Relaxed point defects in Cs4YLa3Se8 (R-3m)

Each is one defect in a periodic cell, named by the atoms that it adds and removes. Nearby atoms may have rearranged, and its site needn't be the most stable one. Unless it was free, the lattice is the bulk crystal's, which may come from another functional.

One Se vacancy (Cs12La9Se23Y3, charge +2), loosely relaxed in r2SCAN:
47
Lattice="-4.4269 2.5559 8.3752 8.8539 -5.1118 8.3752 13.2808 7.6677 0" pbc="T T T"
Se 15.565 6.252 2.533
Se 4.379 2.59 2.626
Se 8.829 2.663 2.61
Se 11.025 6.365 2.625
La 2.235 1.017 4.029
La -2.182 1.293 4.209
La 6.63 1.286 4.211
La 11.021 1.327 4.21
Y 8.915 5.144 4.201
La 13.263 5.069 4.211
Se 4.381 -0.067 5.764
Se 0.075 0.025 5.807
Se 8.831 0.016 5.817
Se 15.562 3.846 5.776
Se 6.678 3.911 5.763
Se 10.985 3.88 5.782
Se 8.88 7.606 5.775
Cs 8.832 -5.099 8.362
Cs 6.634 -1.303 8.374
Cs 11.028 -1.253 8.389
Cs 15.512 -1.227 8.398
Cs -0.032 2.518 8.397
Cs 4.425 2.559 8.413
Cs 8.873 2.578 8.374
Cs 13.26 2.574 8.362
Cs 17.759 2.578 8.364
Cs 11.077 6.337 8.365
Cs 15.5 6.349 8.395
Cs 6.68 6.409 8.395
Se 6.59 1.31 10.885
Se 15.65 1.289 10.91
Se 4.453 -2.536 10.983
Se 2.111 1.249 10.985
Se 8.852 5.083 10.984
Se 13.283 5.165 11.001
Se 8.946 -2.401 11.111
Se 10.981 1.127 11.111
La 13.519 0.118 12.407
Y 8.573 0.164 12.378
La 4.364 0.019 12.585
La 11.073 3.804 12.585
La 15.525 3.874 12.586
Y 13.286 7.602 12.577
Se 6.754 -1.177 14.136
Se 8.825 2.411 14.134
Se 2.135 -1.226 14.158
Se 13.299 2.482 14.183

One Se vacancy (Cs12La9Se23Y3, charge -2), loosely relaxed in r2SCAN:
47
Lattice="-4.4269 2.5559 8.3752 8.8539 -5.1118 8.3752 13.2808 7.6677 0" pbc="T T T"
Cs 6.646 3.834 0.001
Cs 13.285 7.661 0.011
Se 4.384 2.528 2.553
Se 8.842 2.625 2.586
Se 10.979 6.335 2.582
Se 15.566 6.339 2.588
Y 4.424 -2.553 4.194
La -2.177 1.259 4.203
La 2.178 1.26 4.188
La 6.641 1.276 4.192
La 11.064 1.276 4.187
La 4.431 5.112 4.192
Y 8.859 5.114 4.183
La 13.279 5.148 4.197
Se 4.42 -0.069 5.785
Se 8.866 0.005 5.845
Se 2.155 3.868 5.78
Se 6.73 3.879 5.775
Se 11.008 3.886 5.779
Se 15.569 3.892 5.782
Se 8.874 7.59 5.778
Cs 6.639 -1.283 8.375
Cs 11.063 -1.28 8.38
Cs 2.187 -1.246 8.361
Cs 0.027 2.534 8.369
Cs 4.437 2.557 8.371
Cs 8.868 2.556 8.376
Cs 13.286 2.571 8.368
Cs 17.708 2.553 8.376
Cs 6.642 6.391 8.375
Cs 11.063 6.397 8.358
Se 8.85 5.141 10.938
Se 17.719 5.082 10.93
Se 8.847 -2.471 10.958
Se 2.132 1.224 10.975
Se 6.698 1.233 10.964
Se 10.985 1.232 10.972
Se 15.55 1.233 10.964
Se 13.273 5.193 10.966
La 4.433 -0.002 12.568
Y 8.854 -0.006 12.562
La 11.07 3.833 12.57
La 15.493 3.828 12.562
Se 6.733 -1.251 14.164
Se 2.152 -1.235 14.16
Se 8.868 2.475 14.157
Se 13.294 2.57 14.22

One Se vacancy (Cs12La9Se23Y3, charge +1, atomic moments summing to 0.2 μB), loosely relaxed in r2SCAN:
47
Lattice="-4.4269 2.5559 8.3752 8.8539 -5.1118 8.3752 13.2808 7.6677 0" pbc="T T T"
Se 2.293 -1.316 2.595
Se 4.415 2.565 2.581
Se 8.843 2.651 2.603
Se 11.011 6.36 2.617
La 2.232 1.195 4.135
La -2.199 1.29 4.198
La 6.637 1.282 4.196
La 11.046 1.318 4.201
Y 8.883 5.126 4.194
La 13.273 5.09 4.197
Se 4.41 -0.077 5.765
Se 0.038 0.014 5.801
Se 8.844 0.007 5.804
Se 6.701 3.89 5.765
Se 10.991 3.886 5.785
Se 15.567 3.861 5.769
Se 8.869 7.595 5.77
Cs 8.845 -5.096 8.373
Cs 6.64 -1.296 8.378
Cs 11.045 -1.262 8.387
Cs 0.019 2.562 8.358
Cs 4.426 2.56 8.377
Cs 8.871 2.57 8.377
Cs 13.265 2.56 8.373
Cs 17.727 2.562 8.376
Cs 2.222 6.376 8.358
Cs 6.663 6.397 8.387
Cs 11.074 6.374 8.375
Cs 15.502 6.372 8.387
Se 6.663 1.268 10.947
Se 4.439 -2.548 10.957
Se 8.893 -2.435 11.043
Se 2.128 1.244 10.977
Se 10.985 1.188 11.042
Se 15.57 1.232 10.967
Se 8.855 5.102 10.956
Se 13.281 5.18 10.992
La 13.367 0.03 12.509
Y 8.705 0.089 12.461
La 4.385 0.002 12.575
La 11.066 3.82 12.571
La 15.51 3.852 12.572
Y 13.286 7.638 12.569
Se 6.734 -1.2 14.139
Se 8.836 2.439 14.139
Se 13.288 2.518 14.177
Se 15.415 6.432 14.158

One La vacancy (Cs12La8Se24Y3, charge -3), relaxed in r2SCAN:
47
Lattice="-4.4269 2.5559 8.3752 8.8539 -5.1118 8.3752 13.2808 7.6677 0" pbc="T T T"
Se 4.423 2.553 2.565
Se 8.853 2.626 2.589
Se 10.994 6.334 2.589
Se 15.501 6.376 2.581
La 6.681 1.158 4.218
La 2.218 1.275 4.182
La 4.442 5.084 4.187
Y 8.856 5.111 4.182
La 13.268 5.133 4.18
Se 11.013 3.909 5.747
Se 4.389 -0.075 5.813
Se 0.007 0.002 5.795
Se 2.203 3.844 5.781
Se 6.72 3.887 5.774
Se 15.498 3.863 5.775
Se 8.855 7.595 5.778
Se 8.863 0.237 5.931
Cs 11.01 -1.302 8.275
Cs 6.639 -1.278 8.367
Cs 17.613 2.402 8.359
Cs 0.001 2.556 8.369
Cs 13.284 2.556 8.367
Cs 8.952 2.707 8.378
Cs 2.204 6.33 8.376
Cs 6.643 6.39 8.368
Cs 11.078 6.449 8.362
Cs 2.277 -1.253 8.461
Cs 4.463 2.422 8.519
Se 17.7 4.873 10.806
Se 8.894 -2.483 10.934
Se 6.943 1.329 10.889
Se 13.246 5.19 10.937
Se 11.07 1.247 10.963
Se 15.55 1.2 10.994
Se 1.97 1.292 10.95
Se 8.865 5.148 10.962
La 6.597 -3.719 12.522
Y 8.804 -0.004 12.538
La 15.536 3.941 12.546
Y 0.052 0.006 12.576
La 6.604 3.723 12.569
La 11.068 3.832 12.558
Se 6.889 -1.294 14.16
Se 8.891 2.478 14.179
Se 13.272 2.517 14.151
Se 15.193 6.338 14.222
Cs 4.393 -2.424 16.591

One La vacancy (Cs12La8Se24Y3, charge -2, atomic moments summing to 0.6 μB), loosely relaxed in r2SCAN:
47
Lattice="-4.4269 2.5559 8.3752 8.8539 -5.1118 8.3752 13.2808 7.6677 0" pbc="T T T"
Se 4.436 2.537 2.58
Se 8.854 2.624 2.58
Se 10.992 6.329 2.584
Se 15.511 6.378 2.575
La 6.699 1.213 4.247
La 2.208 1.278 4.181
La 4.448 5.091 4.186
Y 8.854 5.105 4.182
La 13.264 5.133 4.175
Y 17.686 5.094 4.204
Se 4.395 -0.08 5.784
Se -0.006 0.011 5.793
Se 2.203 3.847 5.789
Se 6.713 3.897 5.786
Se 11.013 3.91 5.756
Se 15.49 3.864 5.785
Se 8.856 7.601 5.762
Se 8.851 0.209 5.928
Cs 11.014 -1.272 8.302
Cs 2.262 -1.288 8.436
Cs 6.645 -1.28 8.371
Cs 17.626 2.418 8.354
Cs 0.001 2.553 8.369
Cs 13.284 2.559 8.371
Cs 8.936 2.691 8.381
Cs 2.224 6.343 8.383
Cs 6.639 6.385 8.368
Cs 11.068 6.432 8.36
Cs 4.481 2.449 8.498
Se 17.712 4.894 10.817
Se 8.887 -2.479 10.938
Se 6.934 1.285 10.938
Se 13.245 5.19 10.929
Se 11.07 1.249 10.959
Se 15.556 1.202 10.986
Se 1.951 1.275 10.956
Se 8.85 5.133 10.97
La 6.599 -3.765 12.491
Y 8.876 0.004 12.532
La 15.53 3.917 12.519
La 6.593 3.753 12.593
La 11.076 3.837 12.556
Se 13.286 2.527 14.15
Se 6.901 -1.273 14.166
Se 8.895 2.475 14.168
Se 15.208 6.384 14.181
Cs 4.378 -2.445 16.619

One Y vacancy (Cs12La9Se24Y2, charge -3), relaxed in r2SCAN:
47
Lattice="-4.4269 2.5559 8.3752 8.8539 -5.1118 8.3752 13.2808 7.6677 0" pbc="T T T"
Se 2.03 -1.173 2.53
Se 4.423 2.577 2.533
Se 8.885 2.703 2.623
Se 10.973 6.367 2.595
La 2.241 1.229 4.214
La 6.616 1.238 4.184
Y 8.873 5.14 4.185
La 13.337 5.108 4.214
La 11.065 8.942 4.185
Se 6.752 3.936 5.744
Se 8.875 0.006 5.834
Se 2.125 3.907 5.781
Se 10.956 3.868 5.779
Se 8.881 7.572 5.773
Se 13.257 7.679 5.844
Se 4.436 0.332 5.944
Se 15.211 3.654 5.945
Cs 6.554 -1.295 8.276
Cs 17.677 2.634 8.276
Cs 11.022 -1.357 8.374
Cs 13.13 2.297 8.373
Cs 8.855 2.554 8.375
Cs 4.575 2.812 8.372
Cs 2.213 6.386 8.372
Cs 15.494 6.388 8.372
Cs 6.685 6.467 8.374
Cs 8.853 10.22 8.373
Cs 0.031 2.474 8.468
Cs 11.15 6.402 8.471
Se 2.496 1.454 10.8
Se 13.27 4.777 10.801
Se 4.452 -2.571 10.896
Se 8.833 5.102 10.908
Se 8.821 -2.465 10.973
Se 6.75 1.238 10.971
Se 10.953 1.175 10.993
Se 15.58 1.198 10.969
La 4.366 -0.004 12.529
La 15.466 3.883 12.53
Y 8.84 -0.031 12.559
La 13.276 -0.001 12.56
La 6.642 3.834 12.559
La 11.089 3.869 12.56
Se 6.736 -1.257 14.144
Se 8.819 2.405 14.123
Se 13.286 2.531 14.212
Se 15.675 6.283 14.218

One Y vacancy (Cs12La9Se24Y2, charge -2, atomic moments summing to 0.6 μB), relaxed in r2SCAN:
47
Lattice="-4.4269 2.5559 8.3752 8.8539 -5.1118 8.3752 13.2808 7.6677 0" pbc="T T T"
Se 4.417 2.574 2.543
Se 15.314 6.491 2.501
Se 8.888 2.7 2.613
Se 10.978 6.365 2.602
La -2.207 1.279 4.186
La 2.221 1.273 4.216
La 6.637 1.253 4.174
La 4.432 5.115 4.186
Y 8.864 5.132 4.186
La 13.295 5.092 4.233
Se 6.746 3.923 5.749
Se 8.87 0.002 5.835
Se 2.129 3.914 5.774
Se 10.949 3.867 5.777
Se 8.886 7.576 5.771
Se 13.264 7.674 5.832
Se 4.418 0.302 5.917
Se 15.222 3.677 5.932
Cs 6.571 -1.263 8.302
Cs 17.656 2.606 8.301
Cs 11.023 -1.345 8.368
Cs 13.134 2.313 8.374
Cs 0.045 2.496 8.439
Cs 8.85 2.552 8.368
Cs 4.574 2.795 8.374
Cs 2.216 6.391 8.373
Cs 11.141 6.375 8.441
Cs 15.491 6.389 8.37
Cs 6.674 6.45 8.369
Se 2.486 1.431 10.811
Se 13.289 4.812 10.823
Se 8.835 5.104 10.923
Se 17.72 5.099 10.926
Se 8.825 -2.466 10.964
Se 6.759 1.243 10.961
Se 10.957 1.182 11.006
Se 15.582 1.199 10.96
La 4.417 0.024 12.513
La 15.474 3.825 12.528
Y 8.831 -0.029 12.56
La 6.635 3.829 12.561
La 11.079 3.855 12.574
Se 8.822 2.41 14.125
Se 6.722 -1.258 14.153
Se 13.286 2.533 14.214
Se 15.679 6.279 14.234
Cs 4.427 -2.556 16.746

One interstitial Se atom (Cs12La9Se25Y3, charge -2), relaxed in r2SCAN:
49
Lattice="-4.4269 2.5559 8.3752 8.8539 -5.1118 8.3752 13.2808 7.6677 0" pbc="T T T"
Cs 6.62 3.802 0.029
Cs 13.2 7.627 0.023
Se 2.263 -1.198 2.621
Se 4.423 2.573 2.588
Se 8.9 2.587 2.657
Se 11.064 6.339 2.654
La 2.2 1.339 4.232
La 6.656 1.364 4.245
La 13.342 5.128 4.176
La 11.002 8.893 4.245
Y 4.474 -2.396 4.274
Y 8.926 5.074 4.319
Se 15.664 3.959 5.71
Se 11.093 3.822 5.804
Se 2.12 3.882 5.81
Se 6.712 3.914 5.831
Se 8.819 7.572 5.828
Se 8.858 0.007 5.856
Se 4.44 0.077 5.869
Se 13.282 7.663 5.852
Cs 13.526 2.418 7.728
Cs 6.65 -1.27 8.417
Cs 11.061 -1.312 8.4
Cs 2.242 -1.25 8.4
Cs 0.001 2.545 8.418
Cs 4.427 2.648 8.4
Cs 8.877 2.557 8.403
Cs 17.725 2.594 8.403
Cs 6.61 6.412 8.418
Cs 11.076 6.374 8.402
Se 13.258 2.573 10.816
Se 8.855 5.113 10.935
Se 8.771 -2.581 11.02
Se 10.581 0.962 11.003
Se 15.962 1.01 11.004
Se 6.6 1.199 10.996
Se 2.198 1.368 11.018
Se 17.693 5.113 10.965
Se 13.312 5.697 10.995
La 13.264 0.157 12.418
La 11.196 3.764 12.381
La 15.35 3.776 12.421
La 4.369 -0.013 12.609
La 6.661 3.775 12.556
Y 8.739 -0.116 12.652
Se 8.838 2.351 14.086
Se 6.581 -1.326 14.246
Se 2.128 -1.218 14.187
Se 13.242 2.582 14.368

One interstitial Se atom (Cs12La9Se25Y3, charge -1, atomic moments summing to 0.7 μB), loosely relaxed in r2SCAN:
49
Lattice="-4.4269 2.5559 8.3752 8.8539 -5.1118 8.3752 13.2808 7.6677 0" pbc="T T T"
Cs 6.621 3.793 0.043
Cs 13.236 7.62 0.02
Se 2.297 -1.241 2.621
Se 4.426 2.593 2.607
Se 8.884 2.608 2.637
Se 11.038 6.34 2.637
La 2.208 1.329 4.22
La 6.658 1.353 4.234
La 13.325 5.14 4.166
La 11.013 8.897 4.233
Y 4.49 -2.401 4.27
Y 8.9 5.086 4.271
Se 15.666 3.981 5.723
Se 4.452 0.037 5.843
Se 8.862 0.003 5.84
Se 11.072 3.833 5.78
Se 2.148 3.881 5.806
Se 6.707 3.915 5.813
Se 8.819 7.57 5.811
Se 13.285 7.662 5.84
Cs 13.542 2.399 7.728
Cs 6.649 -1.288 8.419
Cs 11.057 -1.341 8.383
Cs 2.266 -1.234 8.38
Cs 0.014 2.556 8.418
Cs 4.447 2.622 8.398
Cs 8.918 2.559 8.412
Cs 17.731 2.596 8.42
Cs 11.095 6.336 8.409
Cs 6.642 6.391 8.423
Se 12.962 2.779 10.779
Se 8.85 5.117 10.944
Se 8.794 -2.568 11.007
Se 10.718 0.95 11.009
Se 15.825 1.085 11.012
Se 6.652 1.191 10.995
Se 2.195 1.338 11.011
Se 17.678 5.101 10.98
Se 13.393 5.595 11.004
La 13.27 0.148 12.476
La 6.64 3.785 12.54
La 11.075 3.829 12.546
La 15.367 3.777 12.476
Y 8.758 -0.129 12.637
La 4.384 -0.017 12.598
Se 8.814 2.332 14.093
Se 6.624 -1.316 14.217
Se 15.422 6.427 14.182
Se 13.245 2.58 14.373

One interstitial Cs atom (Cs13La9Se24Y3, charge +1), relaxed in r2SCAN:
49
Lattice="-4.4269 2.5559 8.3752 8.8539 -5.1118 8.3752 13.2808 7.6677 0" pbc="T T T"
Se 4.454 2.558 2.602
Se 8.845 2.612 2.63
Se 15.577 6.333 2.637
Se 10.952 6.304 2.654
Y 4.417 -2.547 4.177
La 2.194 1.303 4.178
La 6.636 1.273 4.199
La 11.089 1.309 4.202
La 4.439 5.122 4.233
Y 8.833 5.068 4.201
La 11.05 8.928 4.19
La 13.277 5.103 4.254
Se 4.371 -0.05 5.714
Se 8.839 7.508 5.736
Se -0.022 0.022 5.81
Se 8.864 0.003 5.827
Se 6.704 3.84 5.797
Se 2.131 3.898 5.781
Se 10.997 3.854 5.806
Se 15.591 3.904 5.798
Cs 8.875 -2.734 7.798
Cs -0.028 2.582 8.375
Cs 8.869 2.558 8.4
Cs 17.724 2.556 8.392
Cs 4.347 2.654 8.36
Cs 13.37 2.653 8.389
Cs 6.556 6.257 8.392
Cs 11.148 6.28 8.382
Cs 2.293 6.399 8.387
Cs 15.409 6.412 8.364
Cs 6.084 -0.912 8.468
Cs 11.643 -0.891 8.499
Cs 8.824 9.311 8.592
Se 2.146 1.247 10.949
Se 8.861 5.164 10.937
Se 8.836 -2.427 11.05
Se 15.549 1.219 10.987
Se 6.719 1.298 11.001
Se 11.027 1.302 11.018
Se 17.678 5.093 10.952
Se 13.305 5.206 10.984
La 4.415 0.018 12.46
Y 8.889 0.048 12.57
La 15.487 3.816 12.567
La 11.101 3.887 12.562
Se 6.765 -1.233 14.089
Se 8.924 2.537 14.104
Se 15.375 6.43 14.113
Se 13.298 2.572 14.203

One interstitial La atom (Cs12La10Se24Y3, charge +3), loosely relaxed in r2SCAN:
49
Lattice="-4.4269 2.5559 8.3752 8.8539 -5.1118 8.3752 13.2808 7.6677 0" pbc="T T T"
Se 2.304 -1.27 2.558
Se 4.541 2.488 2.639
Se 10.983 6.368 2.571
Se 8.891 2.542 2.703
Y 8.847 5.128 4.129
La 2.268 1.259 4.172
La 4.47 5.074 4.165
La 13.315 5.176 4.152
La 10.974 8.881 4.18
La 6.651 1.265 4.296
La 11.117 1.368 4.278
Se 4.371 -0.083 5.745
Se -0.006 0.072 5.718
Se 6.68 3.917 5.741
Se 11.047 3.943 5.717
Se 2.165 3.861 5.784
Se 15.588 3.912 5.757
Se 8.833 7.541 5.76
Se 8.88 -0.018 6.275
Cs 5.999 -1.68 8.197
Cs 8.879 3.316 8.197
Cs 11.672 -1.63 8.291
Cs 17.62 2.459 8.349
Cs 13.307 2.583 8.342
Cs 11.109 6.508 8.349
Cs 8.838 10.183 8.342
Cs 0.127 2.446 8.417
Cs 4.439 2.544 8.4
Cs 2.369 6.33 8.416
Cs 15.385 6.421 8.374
Cs 6.552 6.467 8.374
La 8.787 0.039 9.29
Se 8.838 -2.345 10.837
Se 10.876 1.184 10.836
Se 6.777 1.198 10.946
Se 15.534 1.192 10.933
Se 13.256 5.191 10.948
Se 17.637 5.124 11.011
Se 8.806 5.163 11.012
Se 2.241 1.245 11.074
La 15.453 3.766 12.528
Y 13.26 7.663 12.503
La 11.074 3.942 12.556
La 4.371 -0.092 12.652
Y 8.884 -0.019 12.86
Se 6.73 -1.305 14.141
Se 8.919 2.488 14.144
Se 13.214 2.521 14.095
Se 15.386 6.349 14.092

One interstitial La atom (Cs12La10Se24Y3, charge +2, atomic moments summing to 0.4 μB), loosely relaxed in r2SCAN:
49
Lattice="-4.4269 2.5559 8.3752 8.8539 -5.1118 8.3752 13.2808 7.6677 0" pbc="T T T"
Se 2.298 -1.289 2.553
Se 4.545 2.486 2.65
Se 10.98 6.36 2.562
Se 8.88 2.551 2.714
La 2.243 1.259 4.146
La 4.455 5.092 4.148
Y 8.852 5.126 4.137
La 13.3 5.162 4.153
La 6.664 1.258 4.347
La 11.1 1.331 4.292
Se 4.344 -0.086 5.728
Se -0.001 0.055 5.726
Se 6.67 3.944 5.725
Se 11.038 3.938 5.73
Se 15.574 3.901 5.744
Se 8.835 7.56 5.749
Se 2.192 3.844 5.789
Se 8.968 -0.072 6.138
Cs 6.037 -1.611 8.185
Cs 8.838 3.24 8.193
Cs 11.614 -1.589 8.311
Cs 17.631 2.482 8.34
Cs 13.277 2.578 8.349
Cs 11.09 6.483 8.343
Cs 0.133 2.448 8.418
Cs 4.506 2.512 8.418
Cs 2.376 6.323 8.421
Cs 15.396 6.424 8.372
Cs 6.558 6.452 8.373
La 8.694 0.088 9.224
Se 8.822 -2.339 10.861
Se 10.859 1.198 10.857
Se 15.543 1.204 10.931
Se 13.262 5.198 10.939
Se 8.807 5.146 11.012
Se 17.653 5.13 11.008
Se 6.765 1.206 11.051
Se 2.228 1.255 11.082
La 15.457 3.787 12.528
La 19.858 3.784 12.538
La 11.077 3.907 12.538
Y 13.263 7.659 12.508
La 4.39 -0.059 12.664
Y 8.91 -0.029 12.856
Se 13.23 2.524 14.102
Se 15.385 6.357 14.104
Se 6.741 -1.319 14.158
Se 8.941 2.489 14.164
Cs 17.684 5.1 16.72

One interstitial Y atom (Cs12La9Se24Y4, charge +3), loosely relaxed in r2SCAN:
49
Lattice="-4.4269 2.5559 8.3752 8.8539 -5.1118 8.3752 13.2808 7.6677 0" pbc="T T T"
Se 2.304 -1.274 2.551
Se 4.561 2.476 2.648
Se 10.982 6.371 2.555
Se 8.885 2.518 2.726
La 2.27 1.26 4.149
La 4.466 5.069 4.149
Y 8.851 5.128 4.127
La 13.307 5.179 4.146
La 6.644 1.274 4.337
La 11.128 1.378 4.292
Se 4.353 -0.087 5.734
Se -0.003 0.084 5.697
Se 6.674 3.937 5.733
Se 11.047 3.945 5.716
Se 15.578 3.909 5.743
Se 8.828 7.551 5.744
Se 2.169 3.855 5.762
Se 8.858 -0.005 6.498
Cs 6.022 -1.659 8.207
Cs 8.873 3.284 8.207
Cs 11.671 -1.631 8.296
Cs 17.619 2.473 8.332
Cs 13.289 2.576 8.328
Cs 11.096 6.501 8.335
Cs 0.143 2.447 8.414
Cs 4.461 2.533 8.402
Cs 2.376 6.316 8.414
Cs 15.383 6.421 8.365
Cs 6.55 6.467 8.366
Y 8.796 0.032 9.381
Se 8.841 -2.301 10.783
Se 10.839 1.159 10.781
Se 6.823 1.172 10.897
Se 15.536 1.192 10.928
Se 13.254 5.191 10.93
Se 17.632 5.137 11.015
Se 8.79 5.16 11.017
Se 2.259 1.265 11.102
La 15.445 3.773 12.522
La 19.824 3.769 12.539
La 11.074 3.945 12.537
Y 13.261 7.658 12.501
La 4.369 -0.107 12.664
Y 8.89 -0.022 12.834
Se 6.739 -1.304 14.121
Se 8.924 2.479 14.121
Se 13.204 2.513 14.074
Se 15.386 6.35 14.089
Cs 17.69 5.092 16.703

One interstitial Y atom (Cs12La9Se24Y4, charge +2, atomic moments summing to 0.7 μB), loosely relaxed in r2SCAN:
49
Lattice="-4.4269 2.5559 8.3752 8.8539 -5.1118 8.3752 13.2808 7.6677 0" pbc="T T T"
Se 2.31 -1.283 2.547
Se 10.976 6.366 2.548
Se 4.554 2.479 2.648
Se 8.88 2.533 2.712
La 2.239 1.282 4.145
La 4.431 5.08 4.148
Y 8.85 5.124 4.125
La 13.303 5.181 4.141
La 6.657 1.265 4.33
La 11.114 1.333 4.294
Se 4.355 -0.085 5.73
Se -0.004 0.06 5.725
Se 6.675 3.933 5.729
Se 11.045 3.939 5.712
Se 15.576 3.902 5.731
Se 8.834 7.555 5.737
Se 2.197 3.838 5.783
Se 8.854 -0.002 6.499
Cs 6.061 -1.64 8.208
Cs 8.88 3.24 8.208
Cs 11.648 -1.615 8.274
Cs 17.624 2.477 8.33
Cs 13.273 2.566 8.334
Cs 11.095 6.495 8.331
Cs 0.129 2.475 8.387
Cs 4.464 2.532 8.406
Cs 2.345 6.316 8.388
Cs 15.391 6.431 8.361
Cs 6.548 6.453 8.363
Y 8.796 0.029 9.507
Se 8.837 -2.396 10.791
Se 10.92 1.209 10.785
Se 6.743 1.217 10.926
Se 15.543 1.192 10.926
Se 13.257 5.198 10.925
Se 17.643 5.143 11.012
Se 8.791 5.151 11.013
Se 2.245 1.26 11.088
La 15.447 3.776 12.517
La 19.858 3.79 12.534
La 11.071 3.904 12.531
Y 13.265 7.662 12.498
La 4.398 -0.075 12.673
Y 8.89 -0.024 12.741
Se 6.719 -1.316 14.136
Se 8.924 2.505 14.137
Se 13.226 2.526 14.099
Se 15.387 6.353 14.09
Cs 17.695 5.112 16.712

Se in place of one Cs atom (Cs11La9Se25Y3, charge +1), loosely relaxed in r2SCAN:
48
Lattice="-4.4269 2.5559 8.3752 8.8539 -5.1118 8.3752 13.2808 7.6677 0" pbc="T T T"
Se 13.225 6.629 1.113
Se 1.929 -1.066 2.447
Se 11.276 6.593 2.514
Se 4.38 2.583 2.569
Se 8.822 2.62 2.555
La 6.568 1.211 4.119
Y 8.66 4.919 4.247
La 2.154 1.475 4.271
La 13.272 5.058 4.305
Se 8.984 7.439 5.53
Se 4.334 -0.188 5.61
Se 8.809 0.022 5.739
Se 10.944 3.88 5.737
Se 15.626 3.894 5.724
Se 0.006 0.023 5.825
Se 6.636 3.807 5.781
Se 2.141 3.985 5.81
Cs 6.737 -1.41 8.336
Cs 2.251 -1.285 8.336
Cs 15.475 -1.235 8.343
Cs 4.393 2.501 8.347
Cs -0.118 2.648 8.346
Cs 17.823 2.577 8.326
Cs 6.711 6.424 8.311
Cs 11.008 6.433 8.331
Cs 10.98 -1.305 8.372
Cs 8.864 2.548 8.361
Cs 13.297 2.555 8.357
Se 4.483 -2.537 10.914
Se 2.071 1.2 10.907
Se 15.605 1.177 10.934
Se 6.71 1.276 10.911
Se 11.016 1.285 10.94
Se 13.308 5.188 10.943
Se 8.856 5.167 10.971
Se 8.859 -2.35 11.057
La 4.449 0.034 12.497
La 13.252 0.042 12.523
Y 8.851 0.116 12.548
La 6.63 3.828 12.532
La 11.082 3.837 12.541
La 15.587 3.778 12.498
Y 13.499 7.489 12.634
La 6.694 -3.616 12.665
Se 6.726 -1.075 14.115
Se 8.849 2.552 14.144
Se 13.334 2.582 14.139
Se 15.516 6.36 14.106

Se in place of one Cs atom (Cs11La9Se25Y3, charge +3), relaxed in r2SCAN:
48
Lattice="-4.4269 2.5559 8.3752 8.8539 -5.1118 8.3752 13.2808 7.6677 0" pbc="T T T"
Se 13.234 7.664 1.381
Se 15.13 6.587 2.289
Se 11.377 6.587 2.37
Se 4.339 2.504 2.571
Se 8.795 2.671 2.564
La 6.607 1.195 4.113
La 2.289 1.314 4.341
Y 8.523 4.909 4.313
La 13.287 5.018 4.355
La 10.973 8.996 4.415
Se 4.41 -0.198 5.676
Se 8.852 0.008 5.712
Se 2.044 3.91 5.656
Se 10.912 3.933 5.662
Se 15.661 3.939 5.685
Se 8.871 7.413 5.651
Se 6.526 3.766 5.789
Se 13.3 7.655 5.788
Cs 6.672 -1.299 8.305
Cs 11.032 -1.298 8.298
Cs 17.754 2.532 8.309
Cs -0.023 2.587 8.328
Cs 8.845 2.574 8.338
Cs 6.638 6.42 8.299
Cs 11.027 6.382 8.33
Cs 2.281 -1.317 8.393
Cs 4.377 2.513 8.384
Cs 13.294 2.615 8.39
Se 8.82 -2.959 10.714
Se 15.579 1.16 10.942
Se 6.78 1.261 10.94
Se 10.936 1.269 10.938
Se 2.124 1.153 10.97
Se 17.801 5.055 10.969
Se 8.854 5.209 10.953
Se 13.343 5.249 10.973
La 4.522 -0.004 12.517
La 13.203 0.011 12.475
La 15.544 3.748 12.515
La 6.588 3.89 12.479
La 11.122 3.898 12.492
Y 8.86 0.384 12.686
Y 13.632 7.463 12.736
Se 6.868 -1.17 14.021
Se 13.274 2.545 14.088
Se 8.852 2.683 14.167
Se 15.632 6.307 14.189
Cs 11.047 1.269 16.712

Se in place of one Cs atom (Cs11La9Se25Y3, charge -1), loosely relaxed in r2SCAN:
48
Lattice="-4.4269 2.5559 8.3752 8.8539 -5.1118 8.3752 13.2808 7.6677 0" pbc="T T T"
Se 12.281 7.824 1.928
Se 10.835 5.888 2.423
Se 4.428 2.553 2.542
Se 2.431 -1.342 2.644
Se 8.833 2.633 2.572
La 6.623 1.233 4.141
La 13.301 5.216 4.054
La 2.204 1.26 4.153
Y 8.735 5.057 4.224
Se 6.656 3.816 5.738
Se 10.996 3.912 5.737
Se 15.556 3.89 5.745
Se 8.842 7.534 5.654
Se 4.464 -0.088 5.774
Se 0 0.002 5.831
Se 8.862 0.015 5.762
Se 2.148 3.884 5.767
Cs 6.722 6.307 8.204
Cs 11.046 -1.351 8.326
Cs 4.411 2.521 8.346
Cs 8.873 2.549 8.342
Cs -0.139 2.587 8.341
Cs 13.295 2.608 8.32
Cs 17.9 2.575 8.337
Cs 15.502 6.373 8.342
Cs 10.983 6.536 8.348
Cs 6.761 -1.494 8.371
Se 4.42 -2.545 10.917
Se 2.155 1.246 10.919
Se 15.533 1.223 10.935
Se 6.723 1.273 10.922
Se 11.011 1.279 10.934
Se 8.864 5.128 10.9
Se 13.276 5.191 10.915
Se 8.981 -2.327 10.99
La 4.439 0.007 12.519
La 13.238 0.003 12.511
Y 8.862 0.06 12.549
La 15.497 3.841 12.521
La 6.645 3.876 12.522
La 11.074 3.885 12.525
La 6.633 -3.768 12.595
Y 13.313 7.645 12.552
Se 2.17 -1.242 14.044
Se 6.747 -1.162 14.06
Se 8.861 2.529 14.125
Se 13.274 2.556 14.136
Cs 11.08 1.291 16.719
